Relaxed structures from a DFT study of acetylacetone (enol) adsorbed on bare Ti(0001)

They can include metastable forms and reference structures, such as a clean host or a free molecule. Learned potentials proposed many of the starting structures, and made any amorphous part.

A slab (C5H8O2Ti64, net moment 7 μB), relaxed in r2SCAN+rVV10 with the first 32 atoms held:
79
Lattice="11.7103 0 0 -5.8552 10.1414 0 0 0 28" pbc="T T F"
Ti 0 1.69 5
Ti 2.928 1.69 5
Ti 5.855 1.69 5
Ti 8.783 1.69 5
Ti -1.464 4.226 5
Ti 1.464 4.226 5
Ti 4.391 4.226 5
Ti 7.319 4.226 5
Ti -2.928 6.761 5
Ti 0 6.761 5
Ti 2.928 6.761 5
Ti 5.855 6.761 5
Ti -4.391 9.296 5
Ti -1.464 9.296 5
Ti 1.464 9.296 5
Ti 4.391 9.296 5
Ti 1.464 0.845 7.313
Ti 4.391 0.845 7.313
Ti 7.319 0.845 7.313
Ti 10.246 0.845 7.313
Ti 0 3.381 7.313
Ti 2.928 3.381 7.313
Ti 5.855 3.381 7.313
Ti 8.783 3.381 7.313
Ti -1.464 5.916 7.313
Ti 1.464 5.916 7.313
Ti 4.391 5.916 7.313
Ti 7.319 5.916 7.313
Ti -2.928 8.451 7.313
Ti 0 8.451 7.313
Ti 2.928 8.451 7.313
Ti 5.855 8.451 7.313
Ti 5.875 1.678 9.727
Ti 8.769 1.675 9.702
Ti 4.42 4.106 9.664
Ti -1.452 4.21 9.703
Ti 6.028 6.84 9.68
Ti 2.799 6.851 9.737
Ti -1.508 9.279 9.693
Ti -0.006 1.683 9.766
Ti 2.853 1.766 9.8
Ti 1.609 4.329 9.829
Ti 7.254 4.262 9.785
Ti -2.9 6.716 9.775
Ti 0.031 6.653 9.835
Ti 4.324 9.172 9.802
Ti 1.491 9.322 9.788
Ti -4.417 9.398 9.771
Ti 4.468 5.947 11.655
Ti 4.362 0.805 11.872
Ti 10.206 0.784 11.896
Ti 7.321 0.887 11.916
Ti 8.835 3.327 11.87
Ti 0.083 3.458 11.896
Ti -1.502 5.828 11.948
Ti -3.003 8.42 11.905
Ti -0.118 8.453 11.897
Ti 5.847 8.453 11.944
Ti 1.45 0.91 12.016
Ti 5.803 3.343 11.998
Ti 7.28 5.861 12.046
Ti 3.086 3.473 12.092
Ti 2.838 8.358 12.201
Ti 1.659 5.989 12.269
O 5.781 5.048 13.115
O 1.021 7.693 13.336
C 3.584 6.75 13.37
C 3.409 5.267 13.511
C 4.632 4.357 13.658
H 2.634 4.961 14.242
H 0.94 7.847 14.282
H 3.432 8.712 14.349
C 3.626 7.633 14.588
H 5.796 3.181 15.043
C 4.929 3.848 15.047
H 4.612 7.65 15.066
H 4.075 3.278 15.418
H 2.888 7.352 15.353
H 5.131 4.675 15.74

A slab (C5H8O2Ti64, net moment 6.4 μB), relaxed in r2SCAN+rVV10 with the first 32 atoms held:
79
Lattice="11.7103 0 0 -5.8552 10.1414 0 0 0 28" pbc="T T F"
Ti 0 1.69 5
Ti 2.928 1.69 5
Ti 5.855 1.69 5
Ti 8.783 1.69 5
Ti -1.464 4.226 5
Ti 1.464 4.226 5
Ti 4.391 4.226 5
Ti 7.319 4.226 5
Ti -2.928 6.761 5
Ti 0 6.761 5
Ti 2.928 6.761 5
Ti 5.855 6.761 5
Ti -4.391 9.296 5
Ti -1.464 9.296 5
Ti 1.464 9.296 5
Ti 4.391 9.296 5
Ti 1.464 0.845 7.313
Ti 4.391 0.845 7.313
Ti 7.319 0.845 7.313
Ti 10.246 0.845 7.313
Ti 0 3.381 7.313
Ti 2.928 3.381 7.313
Ti 5.855 3.381 7.313
Ti 8.783 3.381 7.313
Ti -1.464 5.916 7.313
Ti 1.464 5.916 7.313
Ti 4.391 5.916 7.313
Ti 7.319 5.916 7.313
Ti -2.928 8.451 7.313
Ti 0 8.451 7.313
Ti 2.928 8.451 7.313
Ti 5.855 8.451 7.313
Ti 0.024 1.61 9.716
Ti 2.944 1.714 9.722
Ti 5.834 1.734 9.712
Ti -1.483 4.212 9.726
Ti 4.32 4.309 9.724
Ti 5.847 6.654 9.719
Ti -2.946 6.762 9.727
Ti -0.04 6.765 9.723
Ti -4.314 9.284 9.69
Ti -1.446 9.308 9.737
Ti 8.953 1.719 9.834
Ti 1.399 4.192 9.806
Ti 7.393 4.168 9.752
Ti 2.978 6.876 9.847
Ti 1.471 9.24 9.757
Ti 4.312 9.373 9.796
Ti 7.346 0.883 11.842
Ti 5.856 8.401 11.797
Ti 1.566 0.759 11.946
Ti 4.406 0.806 11.906
Ti 2.985 3.381 11.908
Ti 5.774 3.478 11.865
Ti -1.495 5.839 11.908
Ti 1.433 5.947 11.897
Ti 7.327 5.881 11.92
Ti -2.878 8.387 11.93
Ti -0.024 8.408 11.923
Ti 4.367 5.944 12.015
Ti -0.128 3.24 12.116
Ti 8.667 3.349 12.152
Ti 2.93 8.621 12.172
Ti 10.412 0.752 12.443
O 0.338 1.48 13.121
H 4.633 9.024 13.087
O 8.639 0.38 13.318
C -1.584 3.106 13.684
C 8.012 1.701 13.778
H 0.396 4.056 14.04
H 6.174 0.655 14.3
C 8.963 2.659 14.318
C -0.513 3.678 14.577
C 6.892 1.359 14.737
H 6.348 2.266 15.008
H -0.886 4.556 15.114
H -0.15 2.932 15.288
H 8.718 3.047 15.309
H 7.296 0.894 15.644

A slab (C5H8O2Ti64, net moment 5 μB), relaxed in r2SCAN+rVV10 with the first 32 atoms held:
79
Lattice="11.7103 0 0 -5.8552 10.1414 0 0 0 28" pbc="T T F"
Ti 0 1.69 5
Ti 2.928 1.69 5
Ti 5.855 1.69 5
Ti 8.783 1.69 5
Ti -1.464 4.226 5
Ti 1.464 4.226 5
Ti 4.391 4.226 5
Ti 7.319 4.226 5
Ti -2.928 6.761 5
Ti 0 6.761 5
Ti 2.928 6.761 5
Ti 5.855 6.761 5
Ti -4.391 9.296 5
Ti -1.464 9.296 5
Ti 1.464 9.296 5
Ti 4.391 9.296 5
Ti 1.464 0.845 7.313
Ti 4.391 0.845 7.313
Ti 7.319 0.845 7.313
Ti 10.246 0.845 7.313
Ti 0 3.381 7.313
Ti 2.928 3.381 7.313
Ti 5.855 3.381 7.313
Ti 8.783 3.381 7.313
Ti -1.464 5.916 7.313
Ti 1.464 5.916 7.313
Ti 4.391 5.916 7.313
Ti 7.319 5.916 7.313
Ti -2.928 8.451 7.313
Ti 0 8.451 7.313
Ti 2.928 8.451 7.313
Ti 5.855 8.451 7.313
Ti 0.029 1.516 9.745
Ti 5.815 1.716 9.728
Ti 4.413 4.186 9.749
Ti -1.54 4.264 9.699
Ti 1.599 4.301 9.652
Ti 5.877 6.792 9.745
Ti -1.445 9.293 9.745
Ti 1.46 9.254 9.749
Ti 2.805 1.725 9.802
Ti 8.834 1.756 9.752
Ti 7.3 4.205 9.76
Ti -2.865 6.74 9.818
Ti -0.057 6.658 9.805
Ti 2.885 6.818 9.752
Ti -4.324 9.317 9.819
Ti 4.31 9.293 9.772
Ti 0.105 3.37 11.675
Ti 4.337 0.844 11.909
Ti 7.274 0.835 11.852
Ti 4.359 5.933 11.864
Ti 7.292 5.934 11.941
Ti -0.023 8.387 11.942
Ti 5.84 8.525 11.931
Ti 10.205 0.894 11.973
Ti 2.919 3.38 11.99
Ti 5.879 3.373 11.961
Ti 8.826 3.445 12.011
Ti 1.432 5.897 11.96
Ti -2.88 8.405 11.985
Ti 2.899 8.461 12.012
Ti 1.45 0.84 12.244
Ti -1.449 5.719 12.159
O -1.42 2.558 13.097
C 1.218 3.326 13.611
C 0.069 4.353 13.632
C -1.373 3.888 13.701
O 0.931 1.907 14.101
H 3.39 3.405 14.122
H -0.011 1.843 14.315
H 0.249 5.162 14.347
C 2.391 3.772 14.469
H 2.465 4.857 14.55
H 8.671 3.493 15.017
C -2.006 3.848 15.074
H 2.285 3.342 15.469
H -2.026 4.855 15.498
H -1.451 3.196 15.763

A slab (C5H8O2Ti64, net moment 4.6 μB), relaxed in r2SCAN+rVV10 with the first 32 atoms held:
79
Lattice="11.7103 0 0 -5.8552 10.1414 0 0 0 28" pbc="T T F"
Ti 0 1.69 5
Ti 2.928 1.69 5
Ti 5.855 1.69 5
Ti 8.783 1.69 5
Ti -1.464 4.226 5
Ti 1.464 4.226 5
Ti 4.391 4.226 5
Ti 7.319 4.226 5
Ti -2.928 6.761 5
Ti 0 6.761 5
Ti 2.928 6.761 5
Ti 5.855 6.761 5
Ti -4.391 9.296 5
Ti -1.464 9.296 5
Ti 1.464 9.296 5
Ti 4.391 9.296 5
Ti 1.464 0.845 7.313
Ti 4.391 0.845 7.313
Ti 7.319 0.845 7.313
Ti 10.246 0.845 7.313
Ti 0 3.381 7.313
Ti 2.928 3.381 7.313
Ti 5.855 3.381 7.313
Ti 8.783 3.381 7.313
Ti -1.464 5.916 7.313
Ti 1.464 5.916 7.313
Ti 4.391 5.916 7.313
Ti 7.319 5.916 7.313
Ti -2.928 8.451 7.313
Ti 0 8.451 7.313
Ti 2.928 8.451 7.313
Ti 5.855 8.451 7.313
Ti 0 1.682 9.709
Ti 4.412 4.184 9.735
Ti -2.992 6.781 9.742
Ti -4.443 9.312 9.742
Ti -1.483 9.284 9.73
Ti 1.543 9.359 9.743
Ti 5.862 1.633 9.753
Ti 2.914 1.667 9.758
Ti 8.788 1.772 9.766
Ti 1.512 4.236 9.764
Ti 7.38 4.241 9.774
Ti -1.454 4.259 9.759
Ti 2.869 6.729 9.812
Ti 5.863 6.704 9.786
Ti 0.054 6.754 9.804
Ti 4.378 9.221 9.764
Ti 1.442 0.849 11.939
Ti 10.237 0.764 11.891
Ti 0.008 3.343 11.929
Ti 2.966 3.35 11.935
Ti 5.905 3.359 11.894
Ti 4.353 5.853 11.949
Ti -2.96 8.515 11.891
Ti 0.044 8.579 11.864
Ti 4.394 0.859 11.957
Ti 7.379 0.902 11.968
Ti -1.539 6.074 11.961
Ti 2.876 8.388 11.984
Ti 5.852 8.388 11.964
Ti 1.328 5.798 12.138
Ti 7.339 5.883 12.051
Ti 8.923 3.393 12.175
O -2.849 5.237 13.256
O -0.21 5.936 13.697
C 0.123 4.487 13.849
C -1.147 3.639 13.868
C 9.193 4.138 14.097
H -0.982 2.772 14.512
H -0.357 6.4 14.537
H 1.929 4.938 14.966
C 1.016 4.341 15.057
H 1.318 3.297 15.158
H 7.421 4.302 15.277
C 8.491 4.128 15.412
H 8.621 3.158 15.892
H 0.495 4.632 15.983
H 8.878 4.898 16.096

A slab (C5H8O2Ti64, net moment 9.7 μB), relaxed in rev-vdW-DF2 with the first 32 atoms held:
79
Lattice="11.6682 0 0 -5.8341 10.1049 0 0 0 27.8992" pbc="T T F"
Ti 0 1.684 4.982
Ti 2.917 1.684 4.982
Ti 5.834 1.684 4.982
Ti 8.751 1.684 4.982
Ti -1.459 4.211 4.982
Ti 1.459 4.211 4.982
Ti 4.375 4.211 4.982
Ti 7.293 4.211 4.982
Ti -2.917 6.737 4.982
Ti 0 6.737 4.982
Ti 2.917 6.737 4.982
Ti 5.834 6.737 4.982
Ti -4.375 9.262 4.982
Ti -1.459 9.262 4.982
Ti 1.459 9.262 4.982
Ti 4.375 9.262 4.982
Ti 1.459 0.842 7.287
Ti 4.375 0.842 7.287
Ti 7.293 0.842 7.287
Ti 10.209 0.842 7.287
Ti 0 3.369 7.287
Ti 2.918 3.369 7.287
Ti 5.834 3.369 7.287
Ti 8.751 3.369 7.287
Ti -1.459 5.895 7.287
Ti 1.459 5.895 7.287
Ti 4.375 5.895 7.287
Ti 7.293 5.895 7.287
Ti -2.917 8.421 7.287
Ti 0 8.421 7.287
Ti 2.918 8.421 7.287
Ti 5.834 8.421 7.287
Ti -1.56 4.268 9.642
Ti 1.607 4.311 9.588
Ti 0.018 1.489 9.657
Ti 2.775 1.718 9.7
Ti 5.778 1.721 9.657
Ti 8.817 1.765 9.684
Ti 4.409 4.164 9.655
Ti 7.249 4.178 9.662
Ti -0.065 6.635 9.716
Ti -2.85 6.725 9.741
Ti 2.874 6.825 9.657
Ti 5.865 6.78 9.656
Ti -1.444 9.243 9.651
Ti 1.445 9.222 9.66
Ti -4.287 9.295 9.735
Ti 4.261 9.273 9.672
Ti 0.131 3.339 11.587
Ti 7.246 0.826 11.732
Ti 4.332 5.906 11.726
Ti 4.285 0.818 11.781
Ti 1.435 5.901 11.845
Ti 7.279 5.897 11.812
Ti -0.02 8.376 11.815
Ti 5.798 8.518 11.796
Ti 10.188 0.874 11.896
Ti 2.926 3.341 11.894
Ti 5.858 3.348 11.86
Ti 8.781 3.463 11.945
Ti -2.873 8.409 11.879
Ti 2.871 8.446 11.914
Ti -1.433 5.699 12.1
Ti 1.449 0.784 12.222
O -1.414 2.536 13.024
C 1.245 3.331 13.529
C 0.08 4.333 13.538
C -1.355 3.865 13.638
O 0.968 1.892 14.03
H 3.452 3.509 13.951
H 0.264 5.197 14.203
H 0.015 1.807 14.252
C 2.432 3.792 14.36
H 2.444 4.88 14.515
H 8.638 3.49 14.967
C -1.985 3.837 15.017
H 2.406 3.287 15.339
H -1.989 4.853 15.439
H -1.43 3.176 15.711

A slab (C5H8O2Ti64, net moment 3.1 μB), relaxed in vdW-DF2 with the first 32 atoms held:
79
Lattice="11.8977 0 0 -5.9488 10.3037 0 0 0 28.448" pbc="T T F"
Ti 0 1.717 5.08
Ti 2.975 1.717 5.08
Ti 5.949 1.717 5.08
Ti 8.924 1.717 5.08
Ti -1.487 4.294 5.08
Ti 1.487 4.294 5.08
Ti 4.461 4.294 5.08
Ti 7.436 4.294 5.08
Ti -2.975 6.869 5.08
Ti 0 6.869 5.08
Ti 2.975 6.869 5.08
Ti 5.949 6.869 5.08
Ti -4.461 9.445 5.08
Ti -1.487 9.445 5.08
Ti 1.487 9.445 5.08
Ti 4.461 9.445 5.08
Ti 1.487 0.859 7.43
Ti 4.461 0.859 7.43
Ti 7.436 0.859 7.43
Ti 10.41 0.859 7.43
Ti 0 3.435 7.43
Ti 2.975 3.435 7.43
Ti 5.949 3.435 7.43
Ti 8.924 3.435 7.43
Ti -1.487 6.011 7.43
Ti 1.487 6.011 7.43
Ti 4.461 6.011 7.43
Ti 7.436 6.011 7.43
Ti -2.975 8.586 7.43
Ti 0 8.586 7.43
Ti 2.975 8.586 7.43
Ti 5.949 8.586 7.43
Ti -0.02 1.534 9.845
Ti 5.939 1.759 9.841
Ti -1.533 4.346 9.835
Ti 1.604 4.356 9.797
Ti 5.91 6.875 9.799
Ti 1.446 9.435 9.831
Ti 2.924 1.823 9.887
Ti 9.011 1.777 9.904
Ti 4.462 4.262 9.895
Ti 7.425 4.263 9.873
Ti -2.929 6.85 9.876
Ti -0.041 6.848 9.882
Ti 2.937 6.918 9.868
Ti -4.446 9.363 9.873
Ti -1.542 9.495 9.857
Ti 4.373 9.487 9.936
Ti 0.152 3.319 11.891
Ti 7.44 0.874 11.996
Ti 4.454 6.046 12.029
Ti 7.364 6.063 12.017
Ti -0.041 8.609 12.037
Ti 1.58 0.774 12.074
Ti 4.468 0.913 12.051
Ti 5.951 3.44 12.097
Ti -2.893 8.521 12.071
Ti 2.873 8.598 12.085
Ti 5.89 8.557 12.07
Ti 8.984 3.511 12.18
Ti -1.464 5.911 12.2
Ti 1.431 5.949 12.155
Ti 10.395 0.927 12.273
Ti 2.895 3.498 12.298
O -1.302 2.764 13.319
O -5.846 10.272 13.368
C 1.32 4.188 13.593
C -0.008 4.917 13.68
C -1.383 4.169 13.84
H -5.769 10.204 14.335
H -0.003 5.698 14.459
H 2.99 3.286 14.725
C 1.995 3.748 14.897
H 8.988 3.647 15.299
C -1.93 4.134 15.265
H 1.404 2.995 15.434
H 2.17 4.595 15.572
H -2.049 5.154 15.639
H -1.253 3.592 15.939

A slab (C5H8O2Ti64, net moment 9.5 μB), relaxed in rev-vdW-DF2 with the first 32 atoms held:
79
Lattice="11.6682 0 0 -5.8341 10.1049 0 0 0 27.8992" pbc="T T F"
Ti 0 1.684 4.982
Ti 2.917 1.684 4.982
Ti 5.834 1.684 4.982
Ti 8.751 1.684 4.982
Ti -1.459 4.211 4.982
Ti 1.459 4.211 4.982
Ti 4.375 4.211 4.982
Ti 7.293 4.211 4.982
Ti -2.917 6.737 4.982
Ti 0 6.737 4.982
Ti 2.917 6.737 4.982
Ti 5.834 6.737 4.982
Ti -4.375 9.262 4.982
Ti -1.459 9.262 4.982
Ti 1.459 9.262 4.982
Ti 4.375 9.262 4.982
Ti 1.459 0.842 7.287
Ti 4.375 0.842 7.287
Ti 7.293 0.842 7.287
Ti 10.209 0.842 7.287
Ti 0 3.369 7.287
Ti 2.918 3.369 7.287
Ti 5.834 3.369 7.287
Ti 8.751 3.369 7.287
Ti -1.459 5.895 7.287
Ti 1.459 5.895 7.287
Ti 4.375 5.895 7.287
Ti 7.293 5.895 7.287
Ti -2.917 8.421 7.287
Ti 0 8.421 7.287
Ti 2.918 8.421 7.287
Ti 5.834 8.421 7.287
Ti 0.001 1.641 9.622
Ti 1.42 4.198 9.609
Ti 4.306 4.236 9.6
Ti -0.029 6.737 9.603
Ti -1.456 9.221 9.628
Ti -4.323 9.329 9.626
Ti 2.858 1.68 9.68
Ti 5.788 1.658 9.678
Ti -1.452 4.164 9.656
Ti 7.342 4.244 9.692
Ti 5.905 6.62 9.697
Ti -2.99 6.725 9.711
Ti 3.001 6.823 9.677
Ti 1.516 9.221 9.668
Ti 4.319 9.331 9.732
Ti 8.765 1.702 9.764
Ti 1.476 5.9 11.716
Ti -0.003 8.414 11.745
Ti 5.847 8.378 11.723
Ti 4.278 0.77 11.803
Ti 2.914 3.371 11.756
Ti 5.823 3.443 11.797
Ti -1.446 5.88 11.839
Ti 4.395 5.92 11.838
Ti -2.966 8.423 11.83
Ti 7.257 0.765 11.897
Ti 0.023 3.377 11.886
Ti 1.451 0.788 12.031
Ti 8.703 3.436 12.027
Ti 2.932 8.432 12.036
Ti 10.134 0.902 12.197
Ti 7.316 5.849 12.22
H 4.496 7.56 12.918
O 8.663 0.015 13.008
O 0.039 1.715 12.956
C 6.976 3.943 13.461
C -2.536 5.197 13.463
H 5.07 2.843 13.764
H -0.645 6.33 13.796
C 8.057 4.564 14.132
C 5.94 3.275 14.345
C -1.471 5.803 14.362
H 6.36 2.423 14.906
H 5.476 3.985 15.05
H -0.954 5.039 14.963
H -1.894 6.574 15.027
H 8.061 4.555 15.235

A slab (C5H8O2Ti64, net moment 2.8 μB), relaxed in vdW-DF2 with the first 32 atoms held:
79
Lattice="11.8977 0 0 -5.9488 10.3037 0 0 0 28.448" pbc="T T F"
Ti 0 1.717 5.08
Ti 2.975 1.717 5.08
Ti 5.949 1.717 5.08
Ti 8.924 1.717 5.08
Ti -1.487 4.294 5.08
Ti 1.487 4.294 5.08
Ti 4.461 4.294 5.08
Ti 7.436 4.294 5.08
Ti -2.975 6.869 5.08
Ti 0 6.869 5.08
Ti 2.975 6.869 5.08
Ti 5.949 6.869 5.08
Ti -4.461 9.445 5.08
Ti -1.487 9.445 5.08
Ti 1.487 9.445 5.08
Ti 4.461 9.445 5.08
Ti 1.487 0.859 7.43
Ti 4.461 0.859 7.43
Ti 7.436 0.859 7.43
Ti 10.41 0.859 7.43
Ti 0 3.435 7.43
Ti 2.975 3.435 7.43
Ti 5.949 3.435 7.43
Ti 8.924 3.435 7.43
Ti -1.487 6.011 7.43
Ti 1.487 6.011 7.43
Ti 4.461 6.011 7.43
Ti 7.436 6.011 7.43
Ti -2.975 8.586 7.43
Ti 0 8.586 7.43
Ti 2.975 8.586 7.43
Ti 5.949 8.586 7.43
Ti 0.003 1.699 9.776
Ti 1.448 4.284 9.804
Ti 4.424 4.317 9.79
Ti -0.045 6.862 9.801
Ti -1.484 9.417 9.818
Ti -4.443 9.514 9.818
Ti 2.918 1.699 9.866
Ti 5.901 1.71 9.866
Ti -1.484 4.243 9.861
Ti 7.475 4.326 9.894
Ti 6.013 6.778 9.88
Ti -3.041 6.854 9.902
Ti 3.033 6.943 9.862
Ti 1.531 9.406 9.855
Ti 4.409 9.507 9.934
Ti 8.93 1.733 9.958
Ti 4.381 0.795 12.042
Ti 2.993 3.445 11.97
Ti 1.488 6.021 11.96
Ti 5.967 8.525 11.988
Ti -3.026 8.602 12.05
Ti -0.012 8.571 11.975
Ti 7.382 0.779 12.127
Ti 0.023 3.491 12.129
Ti 5.953 3.508 12.058
Ti -1.492 5.986 12.091
Ti 4.472 6.038 12.056
Ti 1.51 0.792 12.242
Ti 8.872 3.497 12.264
Ti 2.975 8.588 12.262
Ti 10.312 0.927 12.417
Ti 7.437 5.996 12.41
O 0.048 1.755 13.116
H 4.545 7.701 13.147
O 8.829 0.011 13.24
C 7.108 4.059 13.769
C -2.627 5.332 13.766
H 5.214 2.969 14.211
H -0.762 6.475 14.22
C 8.186 4.704 14.422
C 6.084 3.421 14.728
C -1.593 5.949 14.73
H 6.537 2.612 15.31
H 5.666 4.163 15.415
H -1.119 5.182 15.351
H -2.063 6.696 15.379
H 8.179 4.718 15.519
